Relaxed structures from a DFT study of CH2CHC adsorbed on Si-terminated NiSi2(111)

They can include metastable forms and reference structures, such as a clean host or a free molecule. Learned potentials proposed many of the starting structures, and made any amorphous part.

A slab (C3H3Ni36Si72), relaxed in rev-vdW-DF2 with the first 54 atoms held:
114
Lattice="11.5344 0 0 -5.7672 9.9891 0 0 0 27.5" pbc="T T F"
Si 0 2.22 6
Si 3.845 2.22 6
Si 7.69 2.22 6
Si -1.922 5.55 6
Si 1.922 5.55 6
Si 5.767 5.55 6
Si -3.845 8.879 6
Si 0 8.879 6
Si 3.845 8.879 6
Ni 1.922 1.11 6.785
Ni 5.767 1.11 6.785
Ni 9.612 1.11 6.785
Ni 0 4.44 6.785
Ni 3.845 4.44 6.785
Ni 7.69 4.44 6.785
Ni -1.922 7.769 6.785
Ni 1.922 7.769 6.785
Ni 5.767 7.769 6.785
Si 0 0 7.57
Si 3.845 0 7.57
Si 7.69 0 7.57
Si -1.922 3.33 7.57
Si 1.922 3.33 7.57
Si 5.767 3.33 7.57
Si -3.845 6.659 7.57
Si 0 6.659 7.57
Si 3.845 6.659 7.57
Si 1.922 1.11 9.139
Si 5.767 1.11 9.139
Si 9.612 1.11 9.139
Si 0 4.44 9.139
Si 3.845 4.44 9.139
Si 7.69 4.44 9.139
Si -1.922 7.769 9.139
Si 1.922 7.769 9.139
Si 5.767 7.769 9.139
Ni 0 0 9.924
Ni 3.845 0 9.924
Ni 7.69 0 9.924
Ni -1.922 3.33 9.924
Ni 1.922 3.33 9.924
Ni 5.767 3.33 9.924
Ni -3.845 6.659 9.924
Ni 0 6.659 9.924
Ni 3.845 6.659 9.924
Si 0 2.22 10.709
Si 3.845 2.22 10.709
Si 7.69 2.22 10.709
Si -1.922 5.55 10.709
Si 1.922 5.55 10.709
Si 5.767 5.55 10.709
Si -3.845 8.879 10.709
Si 0 8.879 10.709
Si 3.845 8.879 10.709
Si -1.895 3.311 12.275
Si 1.959 3.308 12.279
Si 5.792 3.312 12.279
Si -3.81 6.638 12.273
Si 0.037 6.628 12.271
Si 3.875 6.639 12.277
Si -5.734 9.972 12.271
Si -1.888 9.968 12.275
Si 1.947 9.971 12.272
Ni 3.872 8.866 13.041
Ni 0.034 2.201 13.057
Ni 3.879 2.195 13.072
Ni 7.715 2.201 13.062
Ni -1.884 5.528 13.065
Ni 1.963 5.522 13.074
Ni 5.803 5.531 13.06
Ni 0.036 8.84 13.058
Ni -3.808 8.857 13.057
Si 5.802 1.072 13.835
Si 9.646 1.097 13.841
Si 7.722 4.419 13.846
Si 5.798 7.752 13.834
Si 1.954 1.085 13.852
Si 0.041 4.417 13.863
Si 3.888 4.409 13.88
Si -1.891 7.742 13.862
Si 1.962 7.741 13.86
Si 0.056 2.197 15.436
Si -1.889 5.509 15.448
Si 5.807 5.529 15.444
Si -3.804 8.832 15.443
Si 0.052 8.805 15.439
Si 3.881 8.914 15.406
Si 3.905 2.173 15.469
Si 7.733 2.177 15.457
Si 1.989 5.508 15.461
Ni 5.829 1.02 16.119
Ni 7.712 4.4 16.14
Ni 5.779 7.754 16.13
Ni 1.97 1.064 16.153
Ni 9.668 1.113 16.156
Ni 0.052 4.415 16.17
Ni 3.914 4.378 16.188
Ni -1.89 7.715 16.172
Ni 1.994 7.729 16.174
Si 5.827 3.224 16.938
Si -1.892 3.319 16.883
Si 1.955 3.271 16.917
Si 0.053 6.635 16.907
Si 7.695 6.614 16.923
Si -1.865 9.94 16.878
Si 1.985 9.948 16.902
Si -5.731 9.95 16.88
Si 3.885 6.712 16.98
C 4.213 5.254 17.984
C 5.52 3.347 18.831
C 4.951 4.73 18.972
H 4.786 2.563 19.097
H 6.429 3.18 19.429
H 5.213 5.328 19.855

A slab (C3H3Ni36Si72), relaxed in rev-vdW-DF2 with the first 54 atoms held:
114
Lattice="11.5344 0 0 -5.7672 9.9891 0 0 0 27.5" pbc="T T F"
Si 0 2.22 6
Si 3.845 2.22 6
Si 7.69 2.22 6
Si -1.922 5.55 6
Si 1.922 5.55 6
Si 5.767 5.55 6
Si -3.845 8.879 6
Si 0 8.879 6
Si 3.845 8.879 6
Ni 1.922 1.11 6.785
Ni 5.767 1.11 6.785
Ni 9.612 1.11 6.785
Ni 0 4.44 6.785
Ni 3.845 4.44 6.785
Ni 7.69 4.44 6.785
Ni -1.922 7.769 6.785
Ni 1.922 7.769 6.785
Ni 5.767 7.769 6.785
Si 0 0 7.57
Si 3.845 0 7.57
Si 7.69 0 7.57
Si -1.922 3.33 7.57
Si 1.922 3.33 7.57
Si 5.767 3.33 7.57
Si -3.845 6.659 7.57
Si 0 6.659 7.57
Si 3.845 6.659 7.57
Si 1.922 1.11 9.139
Si 5.767 1.11 9.139
Si 9.612 1.11 9.139
Si 0 4.44 9.139
Si 3.845 4.44 9.139
Si 7.69 4.44 9.139
Si -1.922 7.769 9.139
Si 1.922 7.769 9.139
Si 5.767 7.769 9.139
Ni 0 0 9.924
Ni 3.845 0 9.924
Ni 7.69 0 9.924
Ni -1.922 3.33 9.924
Ni 1.922 3.33 9.924
Ni 5.767 3.33 9.924
Ni -3.845 6.659 9.924
Ni 0 6.659 9.924
Ni 3.845 6.659 9.924
Si 0 2.22 10.709
Si 3.845 2.22 10.709
Si 7.69 2.22 10.709
Si -1.922 5.55 10.709
Si 1.922 5.55 10.709
Si 5.767 5.55 10.709
Si -3.845 8.879 10.709
Si 0 8.879 10.709
Si 3.845 8.879 10.709
Si -1.892 3.317 12.277
Si 1.951 3.294 12.271
Si 5.807 3.3 12.28
Si 3.886 6.65 12.271
Si -3.816 6.668 12.281
Si 0.029 6.655 12.26
Si -5.741 9.972 12.274
Si -1.906 9.951 12.284
Si 1.954 9.97 12.279
Ni 3.876 2.166 13.048
Ni 1.945 5.537 13.025
Ni -1.885 5.555 13.043
Ni 0.031 2.2 13.056
Ni 7.73 2.197 13.064
Ni 5.818 5.54 13.056
Ni -3.84 8.871 13.129
Ni 0.035 8.855 13.077
Ni 3.879 8.855 13.064
Si 3.886 4.406 13.708
Si 0.026 4.427 13.824
Si 7.743 4.427 13.815
Si 1.948 1.109 13.919
Si 5.808 1.084 13.857
Si 9.661 1.077 13.863
Si 1.963 7.747 13.869
Si 5.778 7.74 13.93
Si -1.897 7.767 13.876
Si 3.891 2.137 15.447
Si 0.016 2.195 15.443
Si 7.777 2.184 15.447
Si 1.985 5.515 15.351
Si 5.849 5.534 15.449
Si -1.844 5.573 15.418
Si 0.065 8.836 15.465
Si 3.887 8.849 15.465
Si -3.842 8.885 15.532
Ni 3.961 4.35 15.91
Ni 0.06 4.443 16.122
Ni 7.816 4.433 16.089
Ni 5.851 1.064 16.16
Ni 9.658 1.076 16.175
Ni 1.991 7.682 16.19
Ni -1.891 7.791 16.186
Ni 1.944 1.161 16.266
Ni 5.753 7.698 16.276
Si 5.919 3.305 16.838
Si 3.901 0.026 16.946
Si -1.839 3.321 16.884
Si -3.782 6.622 16.908
Si 0.033 6.635 16.902
Si 1.983 9.925 16.902
Si -5.74 9.967 16.948
Si 1.986 3.503 16.988
Si 3.758 6.364 17.065
C 3.31 4.562 17.904
C 4.158 3.802 18.709
C 5.617 3.891 18.699
H 6.011 4.922 18.699
H 3.734 2.923 19.219
H 6.138 3.267 19.435
